Relaxed surfaces of Y5W2O12 (C2/m)

Miller indices refer to the conventional cell with roughly a = 12.4 Å, b = 5.8 Å, c = 7.6 Å, beta = 108.0°. A slab's termination, or an adsorbate's site, needn't be the most stable one. Unless it was free, the lattice is the bulk crystal's, which may come from another functional.

A (11-2) slab with CO added as an adsorbate (1 C, 37 O, 6 W and 15 Y atoms, net moment 3 μB), relaxed in r2SCAN with the first 29 atoms held:
59
Lattice="6.7751 0 0 -0.1552 11.7973 0 0 0 24.182" pbc="T T F"
O 0.467 10.756 6.429
O -0.043 7.95 6.783
O 3.14 9.853 6.786
O 3.478 2.098 7.03
O 6.682 3.945 7.085
W 1.421 9.094 7.097
O 2.484 7.346 7.356
Y 4.089 0.073 7.689
Y 1.377 2.411 7.735
Y 4.542 3.991 7.678
Y 0.786 5.9 7.821
Y 4.511 8.064 7.85
O 6.218 0.959 8.119
W 0.326 10.932 8.318
O 5.345 6.059 8.447
O 2.33 4.27 8.486
O 5.354 10.085 8.55
O 2.095 0.224 8.598
O 1.308 9.269 9.001
O 4.981 3.065 9.544
O 4.395 0.309 10.042
O 0.915 2.247 10.028
O 0.998 6.288 10.033
O 4.136 8.1 10.063
W 5.948 1.44 10.158
O 0.076 11.426 10.406
Y 1.772 4.26 10.711
Y 5.629 6.481 10.756
Y 1.96 8.233 10.841
Y 5.094 9.991 10.939
Y 2.272 0.368 10.973
O 3.864 5.012 11.274
W 4.879 3.238 11.535
O 6.563 8.353 11.624
O 2.932 10.17 11.649
O 3.149 2.38 11.665
O 6.476 4.352 11.662
O 5.865 1.598 12.128
O 2.59 7.15 12.706
O 2.041 4.445 13.1
O 5.242 6.342 13.114
O 1.757 0.378 13.197
O 5.408 10.449 13.185
W 3.52 5.625 13.365
O 4.594 3.756 13.541
Y 6.199 8.402 13.831
Y 3.172 10.549 13.859
Y 6.335 0.655 13.991
Y 2.72 2.227 13.953
Y -0.032 4.57 13.974
O 1.417 9.185 14.486
O 4.19 0.708 14.593
O 0.62 2.57 14.628
O 0.708 6.566 14.672
O 4.054 8.522 14.664
W 2.436 7.474 14.874
O 3.462 5.67 15.225
C 2.337 7.631 16.856
O 2.292 7.69 18.007

A (11-2) slab with CO added as an adsorbate (1 C, 37 O, 6 W and 15 Y atoms, net moment 3 μB), relaxed in r2SCAN with the first 29 atoms held:
59
Lattice="6.7751 0 0 -0.1552 11.7973 0 0 0 24.182" pbc="T T F"
O 0.467 10.756 6.429
O -0.043 7.95 6.783
O 3.14 9.853 6.786
O 3.478 2.098 7.03
O 6.682 3.945 7.085
W 1.421 9.094 7.097
O 2.484 7.346 7.356
Y 4.089 0.073 7.689
Y 1.377 2.411 7.735
Y 4.542 3.991 7.678
Y 0.786 5.9 7.821
Y 4.511 8.064 7.85
O 6.218 0.959 8.119
W 0.326 10.932 8.318
O 5.345 6.059 8.447
O 2.33 4.27 8.486
O 5.354 10.085 8.55
O 2.095 0.224 8.598
O 1.308 9.269 9.001
O 4.981 3.065 9.544
O 4.395 0.309 10.042
O 0.915 2.247 10.028
O 0.998 6.288 10.033
O 4.136 8.1 10.063
W 5.948 1.44 10.158
O 0.076 11.426 10.406
Y 1.772 4.26 10.711
Y 5.629 6.481 10.756
Y 1.96 8.233 10.841
Y 5.092 9.99 10.933
Y 2.273 0.372 10.965
O 3.883 4.997 11.276
W 4.896 3.226 11.541
O 6.566 8.373 11.616
O 2.94 10.181 11.643
O 3.151 2.371 11.669
O 6.47 4.335 11.652
O 5.866 1.572 12.125
O 2.635 7.18 12.67
O 1.996 4.442 13.089
O 5.35 6.372 13.13
O 1.738 0.366 13.203
O 5.361 10.395 13.237
W 3.604 5.519 13.37
O 4.631 3.694 13.576
Y 6.192 8.394 13.829
Y 2.699 2.231 13.935
Y 3.144 10.562 13.857
Y 6.314 0.666 13.998
Y -0.015 4.578 14.024
O 1.45 9.112 14.3
O 4.172 0.709 14.601
O 0.609 2.545 14.647
W 2.511 7.373 14.572
O 0.797 6.627 14.902
O 3.976 8.511 14.907
O 3.46 5.712 15.26
C 5.734 4.757 16.537
O 5.422 4.841 17.614

A (11-2) slab (36 O, 6 W and 15 Y atoms, net moment 3 μB), relaxed in r2SCAN with the first 29 atoms held:
57
Lattice="6.7751 0 0 -0.1552 11.7973 0 0 0 24.182" pbc="T T F"
O 0.467 10.756 6.429
O -0.043 7.95 6.783
O 3.14 9.853 6.786
O 3.478 2.098 7.03
O 6.682 3.945 7.085
W 1.421 9.094 7.097
O 2.484 7.346 7.356
Y 4.089 0.073 7.689
Y 1.377 2.411 7.735
Y 4.542 3.991 7.678
Y 0.786 5.9 7.821
Y 4.511 8.064 7.85
O 6.218 0.959 8.119
W 0.326 10.932 8.318
O 5.345 6.059 8.447
O 2.33 4.27 8.486
O 5.354 10.085 8.55
O 2.095 0.224 8.598
O 1.308 9.269 9.001
O 4.981 3.065 9.544
O 4.395 0.309 10.042
O 0.915 2.247 10.028
O 0.998 6.288 10.033
O 4.136 8.1 10.063
W 5.948 1.44 10.158
O 0.076 11.426 10.406
Y 1.772 4.26 10.711
Y 5.629 6.481 10.756
Y 1.96 8.233 10.841
Y 5.092 9.99 10.938
Y 2.271 0.37 10.969
O 3.885 4.994 11.273
W 4.892 3.222 11.542
O 6.565 8.374 11.618
O 2.937 10.18 11.648
O 3.152 2.367 11.675
O 6.474 4.333 11.659
O 5.866 1.569 12.125
O 2.623 7.177 12.672
O 1.998 4.435 13.08
O 5.348 6.372 13.125
O 1.731 0.368 13.21
O 5.357 10.395 13.242
W 3.606 5.518 13.372
O 4.638 3.694 13.578
Y 6.186 8.392 13.835
Y 2.696 2.232 13.944
Y 3.137 10.557 13.863
Y 6.306 0.672 14.004
Y -0.002 4.583 13.988
O 1.441 9.103 14.313
O 4.165 0.707 14.602
O 0.599 2.562 14.646
W 2.503 7.362 14.577
O 0.788 6.601 14.895
O 3.965 8.505 14.899
O 3.463 5.705 15.255

A (11-2) slab (36 O, 6 W and 15 Y atoms, net moment 3 μB), relaxed in HSE06+D4 with the first 29 atoms held:
57
Lattice="6.7751 0 0 -0.1552 11.7973 0 0 0 24.182" pbc="T T F"
O 0.467 10.756 6.429
O -0.043 7.95 6.783
O 3.14 9.853 6.786
O 3.478 2.098 7.03
O 6.682 3.945 7.085
W 1.421 9.094 7.097
O 2.484 7.346 7.356
Y 4.089 0.073 7.689
Y 1.377 2.411 7.735
Y 4.542 3.991 7.678
Y 0.786 5.9 7.821
Y 4.511 8.064 7.85
O 6.218 0.959 8.119
W 0.326 10.932 8.318
O 5.345 6.059 8.447
O 2.33 4.27 8.486
O 5.354 10.085 8.55
O 2.095 0.224 8.598
O 1.308 9.269 9.001
O 4.981 3.065 9.544
O 4.395 0.309 10.042
O 0.915 2.247 10.028
O 0.998 6.288 10.033
O 4.136 8.1 10.063
W 5.948 1.44 10.158
O 0.076 11.426 10.406
Y 1.772 4.26 10.711
Y 5.629 6.481 10.756
Y 1.96 8.233 10.841
Y 2.273 0.37 10.941
Y 5.088 9.987 10.911
O 3.891 4.981 11.257
W 4.892 3.218 11.52
O 3.161 2.365 11.647
O 6.47 4.324 11.635
O 6.562 8.372 11.591
O 2.94 10.183 11.615
O 5.86 1.58 12.105
O 2.639 7.15 12.625
O 1.997 4.427 13.045
O 5.358 6.369 13.092
O 1.731 0.367 13.17
O 5.353 10.387 13.207
W 3.613 5.508 13.33
O 4.641 3.691 13.54
Y 6.188 8.39 13.781
Y 3.135 10.557 13.809
Y 2.691 2.224 13.893
Y 0.002 4.573 13.935
Y 6.304 0.665 13.958
O 1.443 9.091 14.231
O 4.166 0.704 14.537
W 2.502 7.358 14.517
O 0.597 2.553 14.586
O 0.799 6.609 14.834
O 3.942 8.502 14.843
O 3.454 5.714 15.199

A (11-2) slab with CO added as an adsorbate (1 C, 37 O, 6 W and 15 Y atoms, net moment 3 μB), relaxed in HSE06+D4 with the first 29 atoms held:
59
Lattice="6.7751 0 0 -0.1552 11.7973 0 0 0 24.182" pbc="T T F"
O 0.467 10.756 6.429
O -0.043 7.95 6.783
O 3.14 9.853 6.786
O 3.478 2.098 7.03
O 6.682 3.945 7.085
W 1.421 9.094 7.097
O 2.484 7.346 7.356
Y 4.089 0.073 7.689
Y 1.377 2.411 7.735
Y 4.542 3.991 7.678
Y 0.786 5.9 7.821
Y 4.511 8.064 7.85
O 6.218 0.959 8.119
W 0.326 10.932 8.318
O 5.345 6.059 8.447
O 2.33 4.27 8.486
O 5.354 10.085 8.55
O 2.095 0.224 8.598
O 1.308 9.269 9.001
O 4.981 3.065 9.544
O 4.395 0.309 10.042
O 0.915 2.247 10.028
O 0.998 6.288 10.033
O 4.136 8.1 10.063
W 5.948 1.44 10.158
O 0.076 11.426 10.406
Y 1.772 4.26 10.711
Y 5.629 6.481 10.756
Y 1.96 8.233 10.841
Y 2.275 0.365 10.948
Y 5.092 9.986 10.915
O 3.868 5.002 11.255
W 4.88 3.235 11.513
O 3.159 2.377 11.642
O 6.472 4.345 11.643
O 6.558 8.349 11.601
O 2.936 10.172 11.618
O 5.86 1.609 12.108
O 2.598 7.128 12.661
O 2.048 4.435 13.066
O 5.238 6.331 13.081
O 5.41 10.448 13.148
O 1.758 0.376 13.158
W 3.53 5.607 13.322
O 4.595 3.759 13.512
Y 6.199 8.399 13.788
Y 3.177 10.542 13.81
Y 6.335 0.647 13.944
Y 2.718 2.212 13.906
Y -0.021 4.561 13.93
O 1.423 9.17 14.409
O 4.193 0.703 14.535
O 0.623 2.561 14.572
O 0.709 6.562 14.6
O 4.052 8.521 14.592
W 2.445 7.458 14.78
O 3.45 5.688 15.178
C 2.333 7.647 16.775
O 2.282 7.725 17.915

A (11-2) slab with OH added as an adsorbate (1 H, 37 O, 6 W and 15 Y atoms, net moment 4 μB), relaxed in r2SCAN+U with the first 19 atoms held:
59
Lattice="6.7837 0 0 -0.1438 11.8046 0 0 0 24.1821" pbc="T T F"
O 0.478 10.754 6.436
O -0.015 7.944 6.773
O 3.144 9.842 6.77
O 3.493 2.107 7.026
O 6.7 3.947 7.089
W 1.443 9.079 7.08
O 2.506 7.338 7.342
Y 4.09 0.068 7.696
Y 1.395 2.413 7.739
Y 4.557 3.991 7.671
Y 0.799 5.894 7.824
Y 4.531 8.066 7.857
O 6.215 0.977 8.128
W 0.327 10.952 8.32
O 5.365 6.066 8.448
O 2.342 4.274 8.488
O 5.341 10.083 8.547
O 2.114 0.238 8.596
O 1.32 9.273 8.99
O 5.001 3.136 9.572
O 4.4 0.374 10.019
O 0.887 2.284 10
O 1.028 6.297 10.035
W 5.943 1.468 10.129
O 4.144 8.082 10.082
O 0.029 11.49 10.38
Y 1.83 4.284 10.713
Y 5.655 6.487 10.723
Y 2.255 0.415 10.949
Y 1.991 8.213 10.932
Y 5.087 10.006 10.917
O 3.898 5.055 11.245
O 3.13 2.401 11.639
W 4.906 3.288 11.564
O 6.569 8.4 11.62
O 2.921 10.217 11.617
O 6.538 4.406 11.666
O 5.87 1.635 12.111
O 2.583 7.237 12.891
O 2.061 4.467 13.096
O 5.284 6.412 13.099
O 5.351 10.513 13.149
O 1.721 0.443 13.159
W 3.593 5.623 13.322
O 4.644 3.793 13.583
Y 6.106 8.5 13.825
Y 3.127 10.667 13.834
Y 2.695 2.292 13.911
Y 6.326 0.701 13.988
Y 0.018 4.659 13.95
O 1.266 9.414 14.498
O 4.174 0.776 14.559
O 0.597 2.631 14.604
O 0.651 6.77 14.727
O 3.915 8.669 14.727
W 2.266 7.76 15.019
O 3.243 5.975 15.146
O 2.056 8.137 16.901
H 2.453 7.494 17.497

A (11-2) slab with OH added as an adsorbate (1 H, 37 O, 6 W and 15 Y atoms, net moment 4 μB), relaxed in r2SCAN+U with the first 19 atoms held:
59
Lattice="6.7837 0 0 -0.1438 11.8046 0 0 0 24.1821" pbc="T T F"
O 0.478 10.754 6.436
O -0.015 7.944 6.773
O 3.144 9.842 6.77
O 3.493 2.107 7.026
O 6.7 3.947 7.089
W 1.443 9.079 7.08
O 2.506 7.338 7.342
Y 4.09 0.068 7.696
Y 1.395 2.413 7.739
Y 4.557 3.991 7.671
Y 0.799 5.894 7.824
Y 4.531 8.066 7.857
O 6.215 0.977 8.128
W 0.327 10.952 8.32
O 5.365 6.066 8.448
O 2.342 4.274 8.488
O 5.341 10.083 8.547
O 2.114 0.238 8.596
O 1.32 9.273 8.99
O 4.976 3.123 9.563
O 4.395 0.365 10.02
O 0.882 2.287 9.996
O 1.034 6.312 10.05
W 5.939 1.469 10.123
O 4.143 8.091 10.095
O 0.029 11.492 10.377
Y 1.81 4.278 10.72
Y 5.662 6.503 10.745
Y 2.249 0.416 10.95
Y 1.999 8.214 10.932
Y 5.09 10.022 10.91
O 3.885 5.058 11.261
O 3.11 2.399 11.638
W 4.893 3.278 11.551
O 6.506 4.401 11.623
O 6.587 8.445 11.612
O 2.929 10.232 11.632
O 5.872 1.624 12.098
O 2.51 7.349 12.986
O 1.978 4.467 13.079
O 5.359 6.459 13.081
O 1.715 0.444 13.183
O 5.37 10.521 13.171
W 3.592 5.596 13.293
O 4.644 3.757 13.543
Y 6.068 8.465 13.796
Y 3.185 10.713 13.827
Y 2.662 2.329 13.9
Y -0.018 4.698 13.917
Y 6.321 0.76 13.991
O 1.334 9.342 14.535
O 4.167 0.809 14.568
O 0.573 2.647 14.626
O 0.635 6.802 14.823
O 3.927 8.73 14.76
W 2.276 7.762 14.966
O 3.253 6.119 15.153
O 2.208 7.971 16.859
H 2.688 7.356 17.42

A (11-2) slab with OH added as an adsorbate (1 H, 37 O, 6 W and 15 Y atoms, net moment 2 μB), relaxed in r2SCAN+U with the first 19 atoms held:
59
Lattice="6.7837 0 0 -0.1438 11.8046 0 0 0 24.1821" pbc="T T F"
O 0.478 10.754 6.436
O -0.015 7.944 6.773
O 3.144 9.842 6.77
O 3.493 2.107 7.026
O 6.7 3.947 7.089
W 1.443 9.079 7.08
O 2.506 7.338 7.342
Y 4.09 0.068 7.696
Y 1.395 2.413 7.739
Y 4.557 3.991 7.671
Y 0.799 5.894 7.824
Y 4.531 8.066 7.857
O 6.215 0.977 8.128
W 0.327 10.952 8.32
O 5.365 6.066 8.448
O 2.342 4.274 8.488
O 5.341 10.083 8.547
O 2.114 0.238 8.596
O 1.32 9.273 8.99
O 4.986 3.146 9.592
O 4.403 0.372 10.023
O 0.885 2.287 10.005
O 1.014 6.278 10.026
W 5.94 1.474 10.138
O 4.16 8.076 10.068
O 0.033 11.489 10.38
Y 1.833 4.28 10.726
Y 5.643 6.463 10.737
Y 2.001 8.207 10.851
Y 5.113 9.989 10.93
Y 2.264 0.392 10.968
O 3.886 5.055 11.307
W 4.89 3.287 11.589
O 6.586 8.361 11.608
O 2.952 10.194 11.615
O 3.119 2.387 11.665
O 6.543 4.382 11.684
O 5.867 1.622 12.116
O 2.599 7.192 12.717
O 2.087 4.467 13.145
O 5.279 6.359 13.149
O 1.746 0.377 13.18
O 5.424 10.462 13.165
W 3.553 5.658 13.411
O 4.622 3.776 13.604
Y 6.234 8.43 13.81
Y 3.174 10.575 13.839
Y 2.721 2.24 13.938
Y 6.34 0.67 13.982
Y 0.001 4.593 13.964
O 1.434 9.214 14.49
O 4.192 0.712 14.569
O 0.622 2.574 14.611
O 0.779 6.612 14.634
O 4.046 8.525 14.602
W 2.463 7.504 14.855
O 3.445 5.789 15.317
O 2.29 7.837 16.743
H 2.714 7.174 17.297

A (11-2) slab with O added as an adsorbate (37 O, 6 W and 15 Y atoms, net moment 3 μB), relaxed in r2SCAN+U with the first 19 atoms held:
58
Lattice="6.7837 0 0 -0.1438 11.8046 0 0 0 24.1821" pbc="T T F"
O 0.478 10.754 6.436
O -0.015 7.944 6.773
O 3.144 9.842 6.77
O 3.493 2.107 7.026
O 6.7 3.947 7.089
W 1.443 9.079 7.08
O 2.506 7.338 7.342
Y 4.09 0.068 7.696
Y 1.395 2.413 7.739
Y 4.557 3.991 7.671
Y 0.799 5.894 7.824
Y 4.531 8.066 7.857
O 6.215 0.977 8.128
W 0.327 10.952 8.32
O 5.365 6.066 8.448
O 2.342 4.274 8.488
O 5.341 10.083 8.547
O 2.114 0.238 8.596
O 1.32 9.273 8.99
O 4.996 3.141 9.581
O 4.399 0.375 10.02
O 0.887 2.287 10
O 1.018 6.292 10.03
W 5.94 1.469 10.133
O 4.152 8.086 10.076
O 0.031 11.491 10.382
Y 1.82 4.276 10.709
Y 5.656 6.487 10.723
Y 1.994 8.212 10.918
Y 5.101 9.999 10.927
Y 2.258 0.407 10.962
O 3.889 5.061 11.245
W 4.904 3.289 11.571
O 6.561 8.383 11.637
O 2.94 10.217 11.622
O 3.125 2.401 11.651
O 6.537 4.402 11.676
O 5.872 1.62 12.109
O 2.587 7.223 12.799
O 2.06 4.476 13.113
O 5.292 6.389 13.135
O 1.726 0.419 13.18
O 5.38 10.486 13.179
W 3.557 5.655 13.27
O 4.637 3.787 13.572
Y 6.099 8.446 13.849
Y 3.172 10.641 13.837
Y 2.7 2.281 13.92
Y 6.329 0.718 13.992
Y 0.008 4.672 13.976
O 1.334 9.307 14.498
O 4.18 0.767 14.558
O 0.6 2.633 14.602
O 0.649 6.771 14.804
O 3.909 8.683 14.788
O 3.226 6.098 15.105
W 2.257 7.779 15.231
O 2.132 8.009 16.912

A (11-2) slab (36 O, 6 W and 15 Y atoms, net moment 3 μB), relaxed in r2SCAN+U with the first 19 atoms held:
57
Lattice="6.7837 0 0 -0.1438 11.8046 0 0 0 24.1821" pbc="T T F"
O 0.478 10.754 6.436
O -0.015 7.944 6.773
O 3.144 9.842 6.77
O 3.493 2.107 7.026
O 6.7 3.947 7.089
W 1.443 9.079 7.08
O 2.506 7.338 7.342
Y 4.09 0.068 7.696
Y 1.395 2.413 7.739
Y 4.557 3.991 7.671
Y 0.799 5.894 7.824
Y 4.531 8.066 7.857
O 6.215 0.977 8.128
W 0.327 10.952 8.32
O 5.365 6.066 8.448
O 2.342 4.274 8.488
O 5.341 10.083 8.547
O 2.114 0.238 8.596
O 1.32 9.273 8.99
O 5 3.105 9.571
O 4.406 0.347 10.033
O 0.894 2.276 10.014
O 0.994 6.293 10.021
W 5.953 1.449 10.133
O 4.178 8.104 10.068
O 0.044 11.468 10.385
Y 1.823 4.29 10.743
Y 5.655 6.486 10.769
Y 1.977 8.244 10.83
Y 2.266 0.397 10.969
Y 5.109 9.991 10.951
O 3.94 4.981 11.246
W 4.918 3.254 11.559
O 3.13 2.378 11.663
O 6.539 4.374 11.681
O 6.605 8.397 11.67
O 2.934 10.19 11.657
O 5.873 1.594 12.117
O 2.744 6.942 12.398
O 1.703 0.395 13.191
O 2.002 4.418 13.195
O 5.402 6.42 13.217
O 5.364 10.453 13.219
W 3.582 5.63 13.271
O 4.591 3.852 13.555
Y 2.638 2.278 13.92
Y 6.14 8.434 13.903
Y 3.152 10.633 13.874
Y 6.304 0.697 14.009
Y 0.015 4.68 14.006
O 4.149 0.765 14.569
O 0.538 2.59 14.644
O 1.364 9.292 14.674
O 0.72 6.755 14.948
O 3.933 8.672 14.88
O 3.315 6.057 15.15
W 2.33 7.714 15.255

A (11-2) slab with O2H added as an adsorbate (1 H, 38 O, 6 W and 15 Y atoms, net moment 2 μB), relaxed in r2SCAN+U with the first 19 atoms held:
60
Lattice="6.7837 0 0 -0.1438 11.8046 0 0 0 24.1821" pbc="T T F"
O 0.478 10.754 6.436
O -0.015 7.944 6.773
O 3.144 9.842 6.77
O 3.493 2.107 7.026
O 6.7 3.947 7.089
W 1.443 9.079 7.08
O 2.506 7.338 7.342
Y 4.09 0.068 7.696
Y 1.395 2.413 7.739
Y 4.557 3.991 7.671
Y 0.799 5.894 7.824
Y 4.531 8.066 7.857
O 6.215 0.977 8.128
W 0.327 10.952 8.32
O 5.365 6.066 8.448
O 2.342 4.274 8.488
O 5.341 10.083 8.547
O 2.114 0.238 8.596
O 1.32 9.273 8.99
O 4.986 3.145 9.59
O 4.402 0.371 10.023
O 0.885 2.286 10.004
O 1.015 6.278 10.027
W 5.94 1.473 10.138
O 4.159 8.075 10.069
O 0.033 11.489 10.38
Y 1.831 4.278 10.727
Y 5.644 6.463 10.738
Y 1.999 8.208 10.85
Y 5.112 9.989 10.93
Y 2.264 0.393 10.968
O 3.885 5.055 11.308
W 4.889 3.287 11.587
O 6.586 8.361 11.609
O 2.95 10.193 11.614
O 3.118 2.388 11.664
O 6.541 4.382 11.684
O 5.864 1.622 12.116
O 2.607 7.195 12.723
O 2.083 4.472 13.138
O 5.275 6.36 13.144
O 1.746 0.378 13.179
O 5.42 10.461 13.164
W 3.547 5.664 13.412
O 4.615 3.783 13.595
Y 6.23 8.429 13.814
Y 3.172 10.576 13.839
Y 2.719 2.242 13.938
Y 6.34 0.668 13.979
Y -0.002 4.596 13.97
O 1.425 9.227 14.492
O 4.191 0.713 14.568
O 0.619 2.573 14.605
O 0.777 6.609 14.63
O 4.049 8.526 14.62
W 2.458 7.512 14.866
O 3.457 5.765 15.291
O 2.212 7.915 16.723
O 2.737 6.993 17.721
H 2.427 7.45 18.514

A (11-2) slab with O2H added as an adsorbate (1 H, 38 O, 6 W and 15 Y atoms, net moment 2 μB), relaxed in r2SCAN+U with the first 19 atoms held:
60
Lattice="6.7837 0 0 -0.1438 11.8046 0 0 0 24.1821" pbc="T T F"
O 0.478 10.754 6.436
O -0.015 7.944 6.773
O 3.144 9.842 6.77
O 3.493 2.107 7.026
O 6.7 3.947 7.089
W 1.443 9.079 7.08
O 2.506 7.338 7.342
Y 4.09 0.068 7.696
Y 1.395 2.413 7.739
Y 4.557 3.991 7.671
Y 0.799 5.894 7.824
Y 4.531 8.066 7.857
O 6.215 0.977 8.128
W 0.327 10.952 8.32
O 5.365 6.066 8.448
O 2.342 4.274 8.488
O 5.341 10.083 8.547
O 2.114 0.238 8.596
O 1.32 9.273 8.99
O 4.987 3.143 9.589
O 4.402 0.371 10.023
O 0.885 2.286 10.004
O 1.015 6.28 10.027
W 5.941 1.472 10.137
O 4.156 8.076 10.069
O 0.033 11.488 10.38
Y 1.831 4.279 10.726
Y 5.642 6.463 10.737
Y 1.998 8.212 10.853
Y 5.11 9.991 10.93
Y 2.263 0.393 10.969
O 3.887 5.051 11.306
W 4.891 3.285 11.585
O 6.582 8.361 11.608
O 2.95 10.195 11.616
O 3.12 2.387 11.665
O 6.541 4.382 11.683
O 5.868 1.622 12.116
O 2.614 7.182 12.718
O 2.08 4.469 13.136
O 5.276 6.36 13.143
O 1.746 0.382 13.181
O 5.421 10.469 13.163
W 3.552 5.653 13.413
O 4.617 3.782 13.596
Y 6.223 8.431 13.811
Y 3.175 10.584 13.843
Y 2.717 2.244 13.938
Y 6.339 0.672 13.983
Y -0.001 4.598 13.967
O 1.43 9.213 14.452
O 4.192 0.722 14.569
O 0.618 2.58 14.609
O 0.769 6.621 14.637
O 4.042 8.537 14.602
W 2.453 7.52 14.845
O 3.456 5.756 15.288
O 2.394 7.712 16.751
O 1.791 8.966 17.245
H 1.945 8.82 18.188

A (11-2) slab with O2H added as an adsorbate (1 H, 38 O, 6 W and 15 Y atoms, net moment 2 μB), relaxed in r2SCAN+U with the first 19 atoms held:
60
Lattice="6.7837 0 0 -0.1438 11.8046 0 0 0 24.1821" pbc="T T F"
O 0.478 10.754 6.436
O -0.015 7.944 6.773
O 3.144 9.842 6.77
O 3.493 2.107 7.026
O 6.7 3.947 7.089
W 1.443 9.079 7.08
O 2.506 7.338 7.342
Y 4.09 0.068 7.696
Y 1.395 2.413 7.739
Y 4.557 3.991 7.671
Y 0.799 5.894 7.824
Y 4.531 8.066 7.857
O 6.215 0.977 8.128
W 0.327 10.952 8.32
O 5.365 6.066 8.448
O 2.342 4.274 8.488
O 5.341 10.083 8.547
O 2.114 0.238 8.596
O 1.32 9.273 8.99
O 4.985 3.144 9.589
O 4.402 0.37 10.024
O 0.884 2.286 10.004
O 1.015 6.279 10.027
W 5.941 1.473 10.137
O 4.158 8.077 10.068
O 0.033 11.489 10.38
Y 1.83 4.278 10.727
Y 5.643 6.462 10.734
Y 2.001 8.21 10.849
Y 5.108 9.993 10.931
Y 2.264 0.392 10.972
O 3.885 5.053 11.305
W 4.89 3.286 11.585
O 6.584 8.361 11.603
O 2.949 10.195 11.623
O 3.119 2.388 11.665
O 6.539 4.382 11.683
O 5.866 1.621 12.115
O 2.611 7.187 12.715
O 2.076 4.474 13.131
O 5.28 6.356 13.147
O 1.745 0.381 13.185
O 5.421 10.467 13.165
W 3.548 5.657 13.408
O 4.616 3.781 13.593
Y 6.23 8.429 13.799
Y 2.718 2.247 13.94
Y 3.171 10.584 13.854
Y 6.337 0.675 13.981
Y -0.002 4.6 13.973
O 1.416 9.21 14.485
O 4.192 0.721 14.564
O 0.616 2.582 14.604
O 4.05 8.531 14.591
O 0.78 6.625 14.666
W 2.471 7.517 14.86
O 3.446 5.743 15.285
O 2.527 7.728 16.776
O 2.283 9.107 17.231
H 1.344 9.055 17.447

A (11-2) slab with O2H added as an adsorbate (1 H, 38 O, 6 W and 15 Y atoms, net moment 2 μB), relaxed in r2SCAN+U with the first 19 atoms held:
60
Lattice="6.7837 0 0 -0.1438 11.8046 0 0 0 24.1821" pbc="T T F"
O 0.478 10.754 6.436
O -0.015 7.944 6.773
O 3.144 9.842 6.77
O 3.493 2.107 7.026
O 6.7 3.947 7.089
W 1.443 9.079 7.08
O 2.506 7.338 7.342
Y 4.09 0.068 7.696
Y 1.395 2.413 7.739
Y 4.557 3.991 7.671
Y 0.799 5.894 7.824
Y 4.531 8.066 7.857
O 6.215 0.977 8.128
W 0.327 10.952 8.32
O 5.365 6.066 8.448
O 2.342 4.274 8.488
O 5.341 10.083 8.547
O 2.114 0.238 8.596
O 1.32 9.273 8.99
O 4.987 3.143 9.588
O 4.403 0.371 10.023
O 0.885 2.286 10.004
O 1.015 6.28 10.028
W 5.94 1.473 10.137
O 4.156 8.076 10.069
O 0.034 11.488 10.38
Y 1.831 4.279 10.726
Y 5.642 6.464 10.737
Y 1.996 8.212 10.854
Y 5.111 9.99 10.93
Y 2.263 0.394 10.968
O 3.887 5.05 11.307
W 4.891 3.285 11.586
O 6.583 8.362 11.609
O 2.95 10.196 11.615
O 3.119 2.388 11.664
O 6.541 4.383 11.683
O 5.867 1.623 12.116
O 2.609 7.181 12.72
O 2.08 4.47 13.137
O 5.274 6.363 13.142
O 1.745 0.383 13.18
O 5.42 10.468 13.164
W 3.551 5.654 13.413
O 4.616 3.784 13.597
Y 6.221 8.433 13.814
Y 3.174 10.585 13.841
Y 2.716 2.245 13.938
Y 6.339 0.673 13.983
Y -0.002 4.599 13.967
O 1.43 9.216 14.453
O 4.192 0.722 14.567
O 0.617 2.579 14.608
O 0.765 6.621 14.632
O 4.038 8.54 14.609
W 2.45 7.52 14.845
O 3.457 5.758 15.289
O 2.364 7.693 16.754
O 1.684 8.908 17.251
H 1.772 8.726 18.196

A (11-2) slab (36 O, 6 W and 15 Y atoms, net moment 3 μB), relaxed in r2SCAN+U with the first 19 atoms held:
57
Lattice="6.7837 0 0 -0.1438 11.8046 0 0 0 24.1821" pbc="T T F"
O 0.478 10.754 6.436
O -0.015 7.944 6.773
O 3.144 9.842 6.77
O 3.493 2.107 7.026
O 6.7 3.947 7.089
W 1.443 9.079 7.08
O 2.506 7.338 7.342
Y 4.09 0.068 7.696
Y 1.395 2.413 7.739
Y 4.557 3.991 7.671
Y 0.799 5.894 7.824
Y 4.531 8.066 7.857
O 6.215 0.977 8.128
W 0.327 10.952 8.32
O 5.365 6.066 8.448
O 2.342 4.274 8.488
O 5.341 10.083 8.547
O 2.114 0.238 8.596
O 1.32 9.273 8.99
O 4.988 3.138 9.588
O 4.404 0.37 10.026
O 0.886 2.285 10.005
O 1.016 6.279 10.026
W 5.942 1.468 10.135
O 4.157 8.074 10.068
O 0.037 11.487 10.38
Y 1.823 4.276 10.727
Y 5.647 6.47 10.739
Y 1.992 8.218 10.842
Y 5.119 9.985 10.939
Y 2.267 0.385 10.979
O 3.886 5.04 11.298
W 4.897 3.277 11.586
O 6.587 8.367 11.611
O 2.955 10.192 11.625
O 3.122 2.383 11.672
O 6.533 4.385 11.686
O 5.874 1.621 12.116
O 2.575 7.21 12.714
O 2.061 4.472 13.136
O 5.264 6.387 13.121
O 1.748 0.376 13.194
O 5.436 10.48 13.162
W 3.581 5.595 13.378
O 4.623 3.766 13.62
Y 6.215 8.414 13.847
Y 2.715 2.233 13.944
Y 3.211 10.571 13.861
Y 6.344 0.678 13.985
Y 0 4.614 13.99
O 1.469 9.173 14.518
O 4.198 0.718 14.592
O 0.626 2.578 14.629
O 0.682 6.616 14.717
W 2.498 7.444 14.676
O 4.093 8.608 14.715
O 3.419 5.846 15.325
